Relaxed surfaces of B2CdO4 (I-4)

Miller indices refer to the conventional cell with roughly a = 4.5 Å, c = 6.6 Å. A slab's termination, or an adsorbate's site, needn't be the most stable one. Unless it was free, the lattice is the bulk crystal's, which may come from another functional.

A (100) slab (20 B, 10 Cd and 40 O atoms), relaxed in r2SCAN:
70
Lattice="6.4673 0 0 0 8.9605 0 0 0 25.61" pbc="T T F"
O 5.109 0.415 6.651
B 3.956 0.117 7.192
O 3.512 7.78 7.427
O 1.12 7.61 7.643
O 3.013 1.075 7.767
Cd 0.309 0.811 7.876
O 4.558 2.871 7.958
B 2.347 7.505 8.156
B 3.432 2.241 8.37
Cd 5.782 6.773 8.553
B 5.071 3.945 8.696
O 4.435 5.139 8.68
O 2.752 2.719 9.469
O 6.123 3.662 9.487
O 2.616 7.237 9.508
O 5.586 8.711 9.563
O 1.017 1.127 10
O 0.97 5.6 10.001
Cd 3.608 0.039 10.439
B 0.093 0.069 10.599
B 1.836 2.199 10.561
B 0.288 4.41 10.557
Cd 3.34 4.623 10.593
B 1.676 6.773 10.556
O 0.851 7.849 11.051
O 1.222 3.411 11.162
O 2.652 1.602 11.65
O 5.807 4.934 11.631
O 5.846 0.631 11.748
O 2.481 6.27 11.738
O 4.249 7.846 12.225
O 4.201 3.336 12.302
B 5.039 0 12.805
B 3.402 2.175 12.803
Cd 0.189 2.332 12.819
B 4.995 4.48 12.805
Cd 0.189 6.629 12.791
B 3.402 6.786 12.807
O 4.201 5.625 13.308
O 4.249 1.114 13.385
O 2.481 2.69 13.872
O 5.846 8.329 13.862
O 5.807 4.026 13.979
O 2.652 7.359 13.96
O 1.222 5.549 14.448
O 0.851 1.112 14.559
Cd 3.34 4.337 15.017
B 1.836 6.762 15.049
B 0.093 8.891 15.011
B 1.676 2.187 15.054
B 0.288 4.55 15.053
Cd 3.608 8.922 15.171
O 0.97 3.361 15.609
O 1.017 7.833 15.61
O 5.586 0.25 16.047
O 2.616 1.723 16.102
O 6.123 5.298 16.123
O 2.752 6.242 16.141
O 4.435 3.822 16.93
B 5.071 5.015 16.914
Cd 5.782 2.187 17.057
B 3.432 6.719 17.24
B 2.347 1.456 17.454
O 4.558 6.089 17.652
Cd 0.309 8.15 17.734
O 3.013 7.886 17.843
O 1.12 1.351 17.967
O 3.512 1.18 18.183
B 3.956 8.843 18.418
O 5.109 8.545 18.959

A (100) slab (10 B, 5 Cd and 20 O atoms), relaxed in r2SCAN with the first 14 atoms held:
35
Lattice="4.4802 0 0 0 6.4673 0 0 0 25.0134" pbc="T T F"
B 0 0 10.565
B 2.24 1.617 10.565
Cd 0 3.234 10.565
O 1.105 0.831 11.103
O 2.778 2.402 11.7
O 3.942 5.636 11.67
O 1.135 4.065 12.267
Cd 2.24 0 12.805
B 2.24 3.234 12.805
B 0 4.85 12.805
O 3.345 4.065 13.343
O 1.702 2.402 13.91
O 0.538 5.636 13.94
O 3.375 0.831 14.507
O 2.406 2.187 7.302
O 4.266 5.861 7.359
Cd 2.238 0.102 7.794
O 1.494 4.317 7.836
B 2.346 3.199 8.289
B 0.167 4.864 8.284
O 3.686 3.784 8.604
O 1.786 2.556 9.537
O 0.549 5.557 9.566
O 3.357 0.809 10.019
Cd 4.406 2.993 14.86
B 2.186 1.548 15.047
B 0.036 6.446 15.039
O 1.088 0.828 15.593
O 3.981 5.631 16.142
O 2.657 2.509 16.155
B 2.149 3.496 16.966
O 0.8 3.776 16.996
B 4.168 4.632 16.997
O 3.044 4.215 17.713
Cd 1.547 0.495 18.361

A (110) slab (16 B, 8 Cd and 32 O atoms), relaxed in r2SCAN:
56
Lattice="6.336 0 0 0 6.4673 0 0 0 27.052" pbc="T T F"
O 0.64 3.679 6.462
B 1.542 4.512 6.744
O 2.432 5.354 6.984
Cd 5.685 2.56 7.641
O 3.535 2.33 7.943
O 5.538 0.421 8.031
Cd 3.325 0.157 8.478
B 3.449 3.098 9.046
B 0.025 0.175 9.057
O 1.207 0.943 9.199
O 4.433 4.082 9.213
O 2.498 2.878 10.018
O 6.074 5.689 10.017
B 1.511 1.814 10.367
B 4.819 4.927 10.366
O 3.685 5.859 10.632
O 0.264 2.389 10.825
O 2.085 1.015 11.503
O 5.134 4.172 11.571
B 3.211 0.121 11.842
B 6.29 3.301 11.928
Cd 0.044 0.211 11.984
Cd 3.187 3.303 12.094
O 1.13 4.1 12.318
O 4.335 0.939 12.381
O 2.783 5.663 12.957
O 5.88 2.527 13.16
B 1.576 4.922 13.449
B 4.76 1.689 13.603
O 0.456 5.76 13.892
O 3.554 2.43 14.095
O 5.206 0.866 14.734
O 2.001 4.173 14.671
Cd 3.149 0.069 14.958
B 0.046 0.068 15.124
Cd 6.292 3.444 15.068
B 3.125 3.355 15.21
O 1.202 0.939 15.481
O 4.251 4.248 15.549
O 6.072 5.622 16.227
O 2.651 2.625 16.42
B 1.517 1.693 16.686
B 4.825 5.048 16.685
O 0.262 2.456 17.035
O 3.838 6.111 17.035
O 1.903 0.849 17.839
O 5.129 4.177 17.853
B 6.311 3.409 17.995
B 2.887 6.332 18.006
Cd 3.011 3.391 18.574
O 0.798 3.655 19.021
O 2.801 5.564 19.109
Cd 0.651 5.793 19.411
O 3.904 2.12 20.068
B 4.794 1.278 20.308
O 5.696 0.446 20.591
